Relaxed crystal structures

LiCrO3 (Pnma), relaxed in r2SCAN+U:
{"group": "Pnma", "cell": {"a": 5.032, "b": 7.051, "c": 4.862}, "sites": [["Li", "4c", 0.0495, 0.25, 0.4895], ["Cr", "4a", 0, 0, 0], ["O", "4c", 0.4681, 0.25, 0.6211], ["O", "8d", 0.1948, 0.5596, 0.682]]}

CrGeO3 (P21/c), relaxed in r2SCAN+U:
{"group": "P2_1/c", "cell": {"a": 5.223, "b": 5.205, "c": 8.662, "beta": 124.53}, "sites": [["Cr", "4e", 0.2356, 0.015, 0.7314], ["Ge", "2a", 0, 0, 0], ["Ge", "2d", 0.5, 0, 0.5], ["O", "4e", 0.1499, 0.1779, 0.4718], ["O", "4e", 0.2668, 0.6816, 0.447], ["O", "4e", 0.3358, 0.0337, 0.2491]]}
